Relaxed structures from a DFT study of the reaction Si-H + HBr → Si-Br + H2 of one molecule with one Si-H bond in hydrogenated amorphous silicon carbonitride (SiCN:H) with 39% H (modelled as Si36N22C28H54)

They can include metastable forms, forms that only their symmetry keeps from distorting, and reference structures, such as a clean host or a free molecule. Many lattices were held, and may come from another functional. Learned potentials proposed many of the starting structures, and made any amorphous part.

A cell of the film after the reaction, with the volatile product taken out (1 Br, 28 C, 53 H, 22 N and 36 Si atoms), relaxed in r2SCAN+rVV10:
140
Lattice="11.5693 0.2679 -0.4327 0.2692 11.4984 0.0281 -0.4302 0.0328 11.6362" pbc="T T T"
C 7.865 11.101 0.079
H 8.268 3.433 0.249
Si 8.808 1.018 0.28
C 5.363 6.929 0.311
N 4.941 3.021 0.354
H 0.449 3.448 0.526
H 11.407 8.492 0.7
H 3.559 9.777 0.681
C 0.198 2.42 0.755
Si 3.394 3.704 0.918
C 8.003 2.628 0.953
H 4.782 10.846 1.031
H 11.03 2.755 1.121
Si 3.671 6.809 1.077
H 6.14 6.827 1.075
C 0.716 8.877 1.121
C 5.045 0.282 1.198
Si 1.764 1.512 1.163
Si 0.342 10.702 1.173
C 10.162 0.325 1.526
Si 6.262 3.11 1.518
Si 6.971 11.05 1.778
N 1.792 11.426 1.817
H 10.695 1.224 1.867
H 8.565 2.877 1.872
H 6.413 4.541 1.902
C 3.357 5.212 1.941
C 2.899 2.42 2.234
H 4.048 8.935 2.293
H 11.552 6.879 2.377
H 4.267 5.047 2.544
C 3.451 8.034 2.479
Si 4.306 1.262 2.569
Si 1.637 8.449 2.696
N 6.269 9.796 2.812
N 7.779 0.385 2.931
N 5.709 2.232 2.938
H 6.861 9.004 3.069
H 9.611 9.781 3.247
Si 9.672 11.27 3.192
Si 2.097 5.476 3.392
C 0.893 6.889 3.351
Si 2.115 11.322 3.497
H 5.609 6.744 3.648
N 1.12 4.09 3.826
N 1.456 9.773 3.811
Si 2.076 2.646 3.864
C 3.917 11.581 3.903
Si 6.861 1.445 3.961
Si 4.277 7.314 4.025
N 1.033 1.249 4.107
H 7.295 3.626 4.247
Si 5.338 10.375 4.213
H 0.613 7.008 4.408
N 7.696 2.772 4.634
H 10.721 5.672 4.583
N 3.312 5.904 4.624
H 1.152 9.498 4.732
N 10.471 3.045 4.849
N 10.532 11.695 4.762
Si 11.361 1.553 4.863
H 5.428 4.404 4.914
C 5.904 0.376 5.133
Si -0.055 4.173 5.146
C 4.738 8.797 5.148
H 9.531 8.62 5.244
Si 4.156 1.056 5.433
C 3.218 2.76 5.401
Si 4.052 4.518 5.458
H 8.611 5.588 5.549
H 3.862 9.104 5.74
Si 8.946 3.114 5.754
H 5.503 8.461 5.866
H 8.334 9.752 5.894
H 6.511 0.22 6.033
C 9.32 9.306 6.071
H 1.523 10.114 6.223
Si 10.648 10.61 6.211
H 0.791 8.492 6.313
C 8.686 4.857 6.361
N 0.92 4.165 6.571
H 1.472 5.019 6.669
N 0.718 1.422 6.767
Si 1.888 2.75 6.819
C 0.784 9.498 6.756
N 3.802 0.283 6.924
H 7.747 4.89 6.927
H 9.49 5.178 7.035
H 9.266 8.715 6.992
H 4.504 10.859 6.99
N 8.518 2.074 7.135
N 4.078 4.923 7.137
H 7.55 2.404 7.265
H 4.239 5.893 7.391
H 7.18 10.999 7.934
C 10.623 11.49 7.897
H 5.487 2.88 7.96
Si 0.317 0.829 8.327
Si 4.306 3.715 8.35
H 2.881 8.641 8.309
Si 8.802 0.918 8.395
C 2.792 2.615 8.446
Si 1.659 9.497 8.404
Si 3.283 0.777 8.472
H 1.86 5.924 8.453
H 0.381 4.942 8.576
N 7.743 11.332 8.712
H 0.302 6.7 8.823
C 2.043 11.26 8.874
C 0.907 5.806 8.984
H 9.285 8.594 9.199
H 5.569 1.108 9.296
Si 10.894 10.353 9.43
N 0.172 2.165 9.5
H 4.62 4.397 9.622
C 4.659 0.706 9.746
N 0.614 8.889 9.68
H 6.647 9.279 9.838
Si 1.765 2.685 10.022
C 9.397 9.371 9.972
H 5.151 11.145 9.977
H 8.515 2.663 10.059
Si 7.768 10.232 10.093
C 8.989 1.674 10.151
Si 10.789 1.834 10.424
H 3.562 9.449 10.627
Si 1.9 11.265 10.703
Si 1.21 5.595 10.772
H 9.657 8.826 10.884
N 1.976 4.083 11.089
Br 10.604 5.936 11.129
C 0.04 11.29 11.072
H 6.341 0.189 11.213
C 2.303 1.381 11.232
H 5.083 6.17 11.203
Si 1.349 8.533 11.25
C 2.75 9.729 11.307
Si 4.141 1.401 11.408
N 1.993 6.935 11.469
H 5.075 7.928 11.452

A cell of the film with the gas or its products, at a minimum along the reaction's path (1 Br, 28 C, 55 H, 22 N and 36 Si atoms), relaxed in r2SCAN+rVV10:
142
Lattice="11.2074 -0.1609 0 -0.1613 11.5685 -0.4409 -0.002 -0.445 11.0987" pbc="T T T"
C 0.993 7.989 -0.259
C 5.513 8.349 -0.263
Si 3.69 2.138 -0.03
H 0.093 8.552 0.03
N 3.279 3.82 0.225
N 8.038 6.791 0.158
N 6.497 10.962 0.188
C 5.584 2.388 0.329
Si 4.609 6.862 0.401
Si 7.384 5.234 0.526
H 1.507 7.657 0.634
H 6.251 0.31 0.731
N 5.641 5.457 0.692
H 10.012 10.97 0.711
N 9.032 10.717 0.79
Si 2.844 11.013 0.828
H 8.584 7.231 0.888
Si 5.79 9.653 0.983
Si 4.82 3.989 1.069
H 5.856 1.813 1.225
N 3.163 1.18 1.318
H 0.594 11.08 1.404
H 2.977 8.096 1.743
N 4.293 10.234 1.657
H 0.309 2.164 1.937
C 3.639 7.251 1.926
N 7.106 9.161 2.001
C 1.425 10.661 1.972
C 7.94 4.47 2.145
H 1.237 9.587 2.104
H 8.998 4.19 2.151
H 3.024 6.377 2.169
H 7.356 3.549 2.293
Br 10.451 6.602 2.319
Si 8.521 10.074 2.326
H 10.055 8.039 2.448
H 0.803 4.695 2.55
H 6.983 8.325 2.57
H 10.456 11.216 2.582
H 9.598 9.09 2.701
C 4.225 3.616 2.77
H 4.249 7.503 2.791
Si 3.465 1.912 2.927
H 3.492 4.395 3.017
H 7.75 5.122 3.005
H 5.745 1.257 3.309
Si 4.472 10.731 3.325
Si 0.47 2.534 3.371
N 0.561 4.244 3.426
H 5.003 3.658 3.533
Si 1.591 11.376 3.711
C 4.795 0.969 3.78
H 5.825 7.477 3.824
H 1.321 7.278 3.853
N 8.475 10.963 3.891
C 1.994 1.72 4.094
H 9.442 2.277 4.125
H 3.902 6.109 4.144
N 2.985 10.511 4.239
N 10.32 1.801 4.331
N 5.841 10.1 4.275
Si 10.233 0.069 4.369
H 7.173 1.939 4.673
C 1.396 6.831 4.85
N 0.218 11.146 4.819
H 5.177 4.684 4.911
Si 0.594 5.126 4.915
Si 5.773 8.475 4.931
H 9.427 5.681 5
Si 7.118 11.123 5.013
Si 3.207 6.784 5.239
H 8.227 8.226 5.303
H 0.84 7.499 5.523
Si 5.005 1.294 5.597
C 6.859 1.396 5.574
C 10.092 5.101 5.647
Si 2.234 2.538 5.844
H 9.665 4.101 5.776
C 4.079 8.384 5.763
C 7.355 7.975 5.925
Si 3.423 10.172 5.869
N 1.59 4.158 5.957
H 7.329 4.582 6.039
H 7.305 6.881 6.015
Si 4.906 4.385 6.333
C 4.042 2.658 6.431
H 9.535 1.951 6.555
H 10.111 5.58 6.633
N 4.697 -0.085 6.692
C 3.727 5.809 6.845
H 0.192 2.172 6.867
C 6.728 4.174 6.863
C 7.311 10.68 6.896
Si 0.751 -0.121 6.973
C 1.142 1.68 7.12
Si 7.238 2.372 7.112
C 2.076 10.429 7.13
H 1.635 9.441 7.281
Si 2.1 5.023 7.376
Si 4.232 7.513 7.391
H 10.144 9.737 7.437
C 8.99 1.901 7.504
H 1.142 6.136 7.631
Si 7.214 8.887 7.552
C 10.343 10.801 7.633
H 6.978 4.77 7.747
Si 5.862 -0.154 7.991
N 5.699 8.16 8.029
Si 8.849 0.153 8.201
H 9.522 2.508 8.246
Si 4.453 2.293 8.262
C 6.15 1.612 8.436
H 10.786 10.816 8.645
H 0.721 8.807 8.675
Si 2.964 11.038 8.745
Si 1.584 2.272 8.811
N 2.042 3.966 8.764
N 3.288 8.133 8.751
N 4.652 3.861 8.961
C 4.776 10.61 8.957
H 6.912 6.261 9.107
H 9.135 8.593 9.246
C 3.134 1.328 9.329
H 5.572 4.11 9.307
H 7.925 4.08 9.324
C 8.059 8.826 9.326
Si 4.812 8.805 9.357
H 3.267 6.621 9.637
Si 1.846 8.627 9.618
H 0.465 2.073 9.779
Si 3.291 4.33 9.904
C 8.364 0.479 10.027
Si 6.967 1.879 10.105
Si 7.185 7.319 10.112
H 5.151 -0.334 10.266
C 7.871 3.548 10.281
H 0.643 6.647 10.312
N 2.384 10.18 10.255
N 3.422 5.924 10.367
H 9.266 0.944 10.465
H 8.928 3.336 10.517
Si 7.993 10.42 10.482

A cell of the film with the gas or its products, at a minimum along the reaction's path (1 Br, 28 C, 55 H, 22 N and 36 Si atoms), relaxed in r2SCAN+rVV10:
142
Lattice="11.2074 -0.1609 0 -0.1613 11.5685 -0.4409 -0.002 -0.445 11.0987" pbc="T T T"
C 0.979 7.977 -0.285
H 0.064 8.512 0.005
N 8.101 6.823 0.089
N 3.314 3.843 0.151
N 6.531 10.978 0.193
C 5.609 2.401 0.269
Si 4.633 6.868 0.331
Si 7.435 5.273 0.466
H 6.241 0.311 0.638
N 5.685 5.473 0.622
H 1.494 7.64 0.61
H 10.054 10.599 0.643
H 8.626 7.272 0.838
N 9.046 10.542 0.75
Si 2.841 11.045 0.769
Si 5.768 9.661 0.927
Si 4.856 4.006 0.998
H 5.88 1.826 1.164
N 3.184 1.209 1.251
H 0.626 11.29 1.343
N 4.269 10.245 1.592
H 2.993 8.089 1.67
H 0.367 2.196 1.812
C 3.659 7.247 1.855
C 1.406 10.757 1.896
N 7.025 9.115 1.969
H 1.108 9.705 1.981
H 9.173 4.615 2.143
C 8.078 4.662 2.111
H 3.051 6.368 2.094
H 7.698 3.649 2.309
Si 8.494 9.924 2.293
H 0.591 4.744 2.444
H 6.894 8.241 2.472
H 10.434 11.018 2.522
C 4.263 3.634 2.701
H 4.263 7.502 2.724
Br 9.853 8.149 2.846
Si 3.481 1.938 2.861
H 7.742 5.307 2.933
H 3.541 4.418 2.959
H 5.749 1.253 3.245
Si 0.469 2.536 3.257
N 0.517 4.255 3.33
Si 4.459 10.738 3.263
H 5.049 3.663 3.457
C 4.796 0.975 3.716
H 1.283 7.218 3.688
H 5.783 7.46 3.781
N 8.468 10.877 3.818
H 9.415 2.163 3.872
C 1.996 1.757 4.02
Si 1.753 -0.156 4.09
N 10.297 1.723 4.138
H 3.868 6.12 4.077
N 5.813 10.096 4.225
N 2.973 10.535 4.178
Si 10.226 -0.008 4.265
H 7.178 1.927 4.605
C 1.338 6.823 4.713
Si 0.558 5.113 4.829
N 0.225 11.171 4.757
H 5.158 4.713 4.851
Si 5.735 8.47 4.875
Si 7.114 11.097 4.947
H 9.432 5.777 4.965
Si 3.155 6.797 5.157
H 8.178 8.205 5.228
H 0.767 7.525 5.334
H 9.563 4.057 5.374
Si 5.009 1.295 5.533
C 6.868 1.38 5.505
C 10.033 5.037 5.508
C 4.033 8.393 5.698
Si 2.232 2.552 5.77
Si 3.407 10.188 5.81
N 1.569 4.166 5.875
C 7.316 7.968 5.866
H 7.321 4.582 5.962
H 7.255 6.875 5.963
Si 4.893 4.399 6.272
C 4.043 2.665 6.361
H 9.534 1.927 6.489
N 4.69 -0.075 6.639
H 9.994 5.283 6.573
H 0.193 2.189 6.808
C 6.723 4.174 6.789
C 3.689 5.822 6.769
C 7.306 10.676 6.836
Si 0.746 -0.102 6.91
H 9.949 7.514 6.894
Si 7.242 2.369 7.041
C 1.146 1.697 7.054
C 2.067 10.444 7.078
H 1.622 9.456 7.231
Si 2.073 5.031 7.3
Si 4.195 7.524 7.324
C 8.99 1.895 7.441
H 10.515 7.58 7.377
H 10.166 9.755 7.408
H 1.099 6.133 7.547
Si 7.191 8.885 7.488
C 10.349 10.823 7.581
H 6.986 4.765 7.673
Si 5.862 -0.149 7.934
N 5.671 8.159 7.958
Si 8.847 0.148 8.149
Si 4.461 2.299 8.193
H 9.53 2.507 8.174
C 6.161 1.618 8.379
H 10.8 10.867 8.589
Si 1.592 2.283 8.746
N 2.043 3.981 8.696
N 3.266 8.144 8.703
H 0.706 8.826 8.657
Si 2.963 11.047 8.69
N 4.66 3.878 8.87
C 4.779 10.615 8.906
H 6.924 6.268 9.061
H 5.578 4.12 9.227
H 9.121 8.606 9.157
C 3.144 1.342 9.267
H 7.964 4.083 9.281
Si 4.804 8.804 9.294
C 8.047 8.836 9.253
H 3.282 6.638 9.576
Si 1.835 8.637 9.593
H 0.473 2.083 9.713
Si 3.305 4.345 9.826
C 8.377 0.464 9.99
Si 6.989 1.884 10.052
Si 7.206 7.335 10.058
H 5.153 -0.328 10.216
C 7.908 3.552 10.24
N 2.38 10.196 10.204
N 3.444 5.934 10.299
H 0.659 6.639 10.26
H 9.283 0.935 10.413
H 8.964 3.326 10.469
Si 8.006 10.392 10.451
C 5.519 7.918 10.768
Si 3.71 1.714 11.003

A cell of the film after the reaction, with the volatile product taken out (1 Br, 28 C, 53 H, 22 N and 36 Si atoms), relaxed in r2SCAN+rVV10:
140
Lattice="11.2074 -0.1609 0 -0.1613 11.5685 -0.4409 -0.002 -0.445 11.0987" pbc="T T T"
C 0.986 7.974 -0.28
H 0.067 8.507 0.002
N 3.318 3.838 0.147
N 8.104 6.816 0.085
N 6.539 10.97 0.187
C 5.61 2.392 0.267
Si 4.636 6.862 0.329
Si 7.436 5.266 0.463
H 6.247 0.302 0.625
N 5.687 5.466 0.618
H 1.503 7.654 0.619
H 10.061 10.572 0.638
N 9.051 10.533 0.746
H 8.625 7.266 0.835
Si 2.839 11.042 0.764
Si 5.77 9.656 0.924
Si 4.857 3.999 0.996
N 3.179 1.206 1.248
H 5.88 1.816 1.162
H 0.624 11.283 1.339
N 4.27 10.244 1.585
H 3.005 8.088 1.674
H 0.324 2.211 1.836
C 3.667 7.241 1.855
C 1.406 10.753 1.893
N 7.026 9.108 1.967
H 1.11 9.7 1.982
H 9.171 4.617 2.146
C 8.077 4.658 2.111
H 3.054 6.365 2.091
H 7.704 3.642 2.306
Si 8.494 9.919 2.288
H 0.407 4.76 2.478
H 6.892 8.238 2.476
H 10.436 11.063 2.513
C 4.259 3.632 2.698
H 4.275 7.489 2.722
Br 9.865 8.154 2.836
Si 3.473 1.938 2.858
H 3.536 4.417 2.95
H 7.733 5.301 2.93
H 5.741 1.256 3.241
Si 0.452 2.545 3.281
Si 4.458 10.737 3.258
N 0.499 4.264 3.358
H 5.042 3.662 3.458
C 4.79 0.975 3.713
H 1.305 7.218 3.678
H 5.789 7.458 3.779
N 8.469 10.873 3.812
H 9.408 2.187 3.946
C 1.988 1.761 4.02
Si 1.75 -0.158 4.086
H 3.881 6.116 4.077
N 10.291 1.732 4.182
N 5.813 10.095 4.219
N 2.972 10.533 4.175
Si 10.223 -0.001 4.269
H 7.175 1.924 4.601
C 1.354 6.837 4.709
Si 0.557 5.138 4.847
N 0.224 11.164 4.752
H 5.159 4.707 4.852
H 9.421 5.744 4.868
Si 5.742 8.469 4.872
Si 7.113 11.094 4.941
Si 3.167 6.798 5.155
H 8.19 8.197 5.23
H 0.788 7.551 5.321
Si 5.006 1.293 5.53
C 6.867 1.376 5.502
C 10.049 5.157 5.55
H 9.597 4.165 5.661
C 4.041 8.392 5.697
Si 2.226 2.554 5.771
Si 3.408 10.185 5.806
N 1.559 4.169 5.882
C 7.322 7.963 5.862
H 7.32 4.576 5.959
H 7.257 6.87 5.958
Si 4.894 4.394 6.272
C 4.04 2.663 6.36
H 9.537 1.923 6.49
H 10.03 5.649 6.529
N 4.689 -0.077 6.636
H 0.19 2.183 6.81
C 6.725 4.168 6.787
C 3.692 5.819 6.768
C 7.302 10.67 6.83
Si 0.747 -0.109 6.904
Si 7.242 2.362 7.039
C 1.142 1.692 7.054
C 2.069 10.439 7.074
H 1.624 9.451 7.229
Si 2.074 5.032 7.304
Si 4.199 7.521 7.323
H 10.146 9.731 7.332
C 8.991 1.886 7.44
Si 7.194 8.878 7.483
H 1.104 6.138 7.555
C 10.341 10.791 7.556
H 6.988 4.759 7.671
Si 5.862 -0.155 7.93
N 5.675 8.153 7.957
Si 8.847 0.135 8.142
Si 4.461 2.294 8.19
H 9.528 2.494 8.177
C 6.161 1.612 8.376
H 0.704 8.802 8.647
H 10.784 10.782 8.568
Si 1.592 2.279 8.746
N 2.045 3.977 8.696
N 3.27 8.14 8.701
Si 2.962 11.042 8.686
N 4.661 3.874 8.866
C 4.779 10.609 8.904
H 6.92 6.256 9.062
H 9.129 8.59 9.149
H 5.58 4.115 9.224
C 8.054 8.823 9.245
C 3.144 1.337 9.264
H 7.972 4.072 9.28
Si 4.806 8.799 9.293
H 3.286 6.634 9.574
Si 1.834 8.629 9.587
H 0.475 2.077 9.714
Si 3.308 4.341 9.824
C 8.382 0.453 9.983
Si 6.991 1.875 10.049
Si 7.208 7.326 10.052
H 5.153 -0.331 10.212
C 7.912 3.542 10.24
N 2.376 10.191 10.198
N 3.448 5.929 10.296
H 0.674 6.627 10.276
H 9.289 0.925 10.404
Si 8.014 10.382 10.446
H 8.966 3.314 10.472
C 5.522 7.912 10.765
Si 3.71 1.708 11

A cell of the film after the reaction, with the volatile product taken out (1 Br, 28 C, 53 H, 22 N and 36 Si atoms), relaxed in r2SCAN+rVV10:
140
Lattice="11.2074 -0.1609 0 -0.1613 11.5685 -0.4409 -0.002 -0.445 11.0987" pbc="T T T"
C 0.984 7.972 -0.282
H 0.068 8.507 0.005
N 3.315 3.836 0.148
N 8.101 6.815 0.085
N 6.534 10.967 0.183
C 5.607 2.391 0.268
Si 4.635 6.861 0.329
Si 7.434 5.264 0.464
H 6.252 0.303 0.636
N 5.685 5.464 0.619
H 1.503 7.647 0.614
H 10.057 10.582 0.642
N 9.048 10.535 0.748
H 8.625 7.264 0.833
Si 2.838 11.04 0.764
Si 5.767 9.655 0.923
Si 4.855 3.998 0.996
N 3.175 1.204 1.248
H 5.876 1.815 1.164
H 0.622 11.268 1.338
N 4.27 10.244 1.586
H 3.002 8.087 1.672
H 0.318 2.204 1.84
C 3.665 7.242 1.855
C 1.406 10.746 1.893
N 7.023 9.108 1.967
H 1.118 9.692 1.985
H 9.17 4.615 2.145
C 8.075 4.661 2.113
H 3.053 6.365 2.093
H 7.697 3.648 2.316
Si 8.49 9.917 2.288
H 0.495 4.756 2.469
H 6.89 8.236 2.474
H 10.442 11.088 2.511
C 4.255 3.63 2.698
H 4.272 7.492 2.721
Br 9.864 8.156 2.835
Si 3.469 1.936 2.858
H 3.532 4.416 2.949
H 7.737 5.311 2.929
H 5.738 1.256 3.241
Si 0.446 2.545 3.284
Si 4.456 10.736 3.258
N 0.489 4.263 3.356
H 5.036 3.661 3.459
C 4.787 0.974 3.713
H 1.309 7.216 3.674
H 5.789 7.458 3.779
N 8.47 10.876 3.81
C 1.985 1.758 4.019
H 9.407 2.202 3.967
Si 1.747 -0.16 4.085
H 3.885 6.115 4.077
N 10.289 1.741 4.194
N 5.812 10.094 4.219
N 2.97 10.532 4.175
Si 10.222 0.006 4.27
H 7.173 1.924 4.602
C 1.356 6.833 4.704
Si 0.557 5.136 4.845
N 0.221 11.164 4.753
H 5.162 4.704 4.851
H 9.426 5.758 4.892
Si 5.742 8.468 4.872
Si 7.114 11.093 4.94
Si 3.169 6.795 5.153
H 8.19 8.196 5.231
H 0.79 7.549 5.315
Si 5.004 1.291 5.53
C 6.865 1.375 5.502
C 10.056 5.158 5.56
H 9.594 4.171 5.67
C 4.041 8.39 5.696
Si 2.225 2.553 5.771
Si 3.407 10.184 5.805
N 1.56 4.169 5.882
C 7.322 7.963 5.862
H 7.321 4.574 5.96
H 7.257 6.869 5.959
Si 4.895 4.392 6.272
C 4.039 2.662 6.36
H 9.536 1.92 6.492
H 10.055 5.641 6.545
N 4.687 -0.079 6.635
H 0.188 2.183 6.809
C 6.725 4.165 6.788
C 3.693 5.818 6.767
C 7.301 10.669 6.83
Si 0.745 -0.11 6.905
Si 7.241 2.36 7.04
C 1.141 1.691 7.054
C 2.067 10.438 7.074
H 1.622 9.45 7.229
Si 2.076 5.032 7.304
Si 4.198 7.52 7.322
H 10.147 9.73 7.34
C 8.989 1.884 7.441
Si 7.193 8.877 7.483
H 1.11 6.141 7.554
C 10.34 10.792 7.559
H 6.989 4.757 7.671
Si 5.86 -0.156 7.93
N 5.674 8.152 7.957
Si 8.845 0.133 8.143
Si 4.459 2.292 8.191
H 9.525 2.494 8.178
C 6.159 1.611 8.377
H 0.703 8.8 8.645
H 10.784 10.788 8.57
Si 1.59 2.279 8.746
N 2.044 3.976 8.695
N 3.268 8.137 8.7
Si 2.961 11.041 8.686
N 4.66 3.872 8.868
C 4.777 10.608 8.903
H 6.916 6.255 9.062
H 9.128 8.588 9.15
H 5.579 4.113 9.225
C 8.053 8.822 9.245
C 3.142 1.336 9.265
H 7.969 4.071 9.282
Si 4.804 8.798 9.292
H 3.285 6.633 9.574
Si 1.833 8.627 9.586
H 0.473 2.077 9.715
Si 3.306 4.339 9.824
C 8.38 0.452 9.984
Si 6.989 1.873 10.05
Si 7.206 7.324 10.052
H 5.153 -0.334 10.212
C 7.909 3.54 10.241
N 2.375 10.189 10.198
N 3.446 5.928 10.297
H 0.666 6.628 10.272
H 9.286 0.924 10.405
Si 8.012 10.381 10.446
H 8.964 3.313 10.473
C 5.52 7.911 10.764
Si 3.708 1.707 11

A cell of the film with the gas or its products, at a minimum along the reaction's path (1 Br, 28 C, 55 H, 22 N and 36 Si atoms), relaxed in r2SCAN+rVV10:
142
Lattice="11.2505 -0.0813 -0.3651 -0.0861 11.3931 0.3412 -0.3669 0.3356 11.7494" pbc="T T T"
Si 6.932 0.349 -0.056
Si 10.924 7.988 0.113
H 3.461 0.755 0.197
C 9.298 3.877 0.21
H 5.895 1.34 0.339
H 0.109 5.826 0.283
Si 3.972 6.267 0.332
Si 2.483 8.62 0.345
H 8.943 2.848 0.35
Si 5.38 8.948 0.366
H 9.244 9.563 0.444
N 9.431 8.596 0.683
Si 8.108 7.476 0.924
N 0.956 9.207 0.862
N 2.579 7.041 1.022
N -0.059 6.426 1.091
H 9.368 4.325 1.201
N 3.87 9.372 1.159
H 5.994 5.125 1.285
C 6.565 8.307 1.641
C 5.136 5.656 1.712
H 8.782 11.116 1.675
C 7.707 11.266 1.841
H 9.627 6.204 2.04
Si 1.308 6.64 2.13
H 7.719 0.733 2.179
H 4.549 4.913 2.272
N 8.688 6.536 2.278
Si 0.88 9.495 2.55
Si 5.698 7.054 2.846
H 9.278 9.31 2.791
Si 7.054 9.755 2.765
H -0.116 10.555 2.78
Si 3.897 9.269 2.934
H 10.95 4.544 3.008
N 0.502 7.902 3.108
H 1.969 1.072 3.255
N 2.098 5.629 3.255
H 4.136 2.937 3.368
N 2.357 9.88 3.38
H 5.232 11.315 3.387
H 9.662 0.997 3.542
H 9.342 4.141 3.592
H 1.742 4.759 3.646
N 4.173 7.625 3.586
C 8.592 9.182 3.648
C 5.387 10.24 3.566
C 10.406 4.142 3.865
Si 8.547 7.315 3.852
H 10.707 3.101 3.995
N 6.866 6.943 4.152
C 1.829 0.863 4.321
H 5.269 1.997 4.371
C 4.41 2.682 4.401
Si 3.027 6.564 4.422
C 9.327 0.597 4.505
H 8.271 0.865 4.638
H 0.828 1.227 4.578
H 6.043 4.852 4.578
H 5.416 10.106 4.657
Si 0.284 7.938 4.82
Si 9.494 10.135 4.942
Si 1.763 10.455 4.919
H 6.484 6.892 5.091
C 9.984 6.931 5.114
H 9.889 1.109 5.298
Si 2.959 1.938 5.282
Si 4.95 4.223 5.331
C 0.054 9.772 5.313
Si 10.489 5.15 5.434
N 1.874 7.445 5.388
N 1.883 3.248 5.528
N 3.624 5.371 5.554
H 0.962 2.905 5.787
H 8.263 4.463 6.151
Si 2.29 4.6 6.478
C 9.264 4.425 6.604
H 7.877 9.235 6.56
C 8.959 9.45 6.609
C 2.402 9.961 6.601
N 0.729 5.241 6.712
H 4.997 10.68 6.717
N 3.517 1.328 6.849
H 6.385 2.911 6.764
H 9.506 3.368 6.795
Si 9.86 7.798 6.84
C 5.563 3.611 7
Si 2.087 8.062 6.982
H 6.776 5.984 7.057
Si 0.596 9.96 7.131
Si 3.695 10.973 7.392
H 0.655 5.935 7.462
H 8.894 0.545 7.567
H 4.228 7.44 7.629
Si 4.191 2.654 7.838
C 0.397 8.196 7.798
H 6.344 8.366 7.941
C 3.001 4.116 8.129
Si 6.334 4.962 8.062
Si 9.284 10.533 8.093
N 8.991 6.993 8.152
C 3.288 7.403 8.198
Si 9.227 5.25 8.27
H 6.372 11.157 8.447
H 2.119 3.771 8.696
C -0.094 10.651 8.72
N 6.006 8.568 8.883
H 6.002 1.741 9.038
H 10.509 4.972 8.991
N 3.777 10.426 9.039
H 7.968 3.395 9.119
C 7.792 4.482 9.137
Si 3.575 5.667 9.058
H 0.232 11.608 9.134
N 5.31 5.803 9.176
C 4.943 1.83 9.308
Si 3.472 8.726 9.549
Si 0.42 8.941 9.513
C 8.396 9.762 9.54
Si 6.586 10.116 9.482
Si 8.827 7.909 9.666
Si 5.897 7.235 10.005
H 4.901 2.53 10.154
N 10.497 8.115 10.174
Si 4.197 11.588 10.269
H 2.401 1.634 10.407
N 1.941 8.913 10.363
H 8.914 10.238 10.377
H 7.517 1.425 10.789
H 9.208 1.521 10.848
C 2.976 5.368 10.818
C 2.811 0.764 10.941
Si 7.651 5.068 10.906
H 1.878 5.34 10.87
C 7.595 6.981 10.887
Br 10.6 1.174 10.985
H 3.321 4.341 11.014
C 4.487 7.919 10.986
C 5.682 10.698 11.069
H 1.92 11.428 11.373
H 9.93 4.159 11.519
H 6.36 4.593 11.472
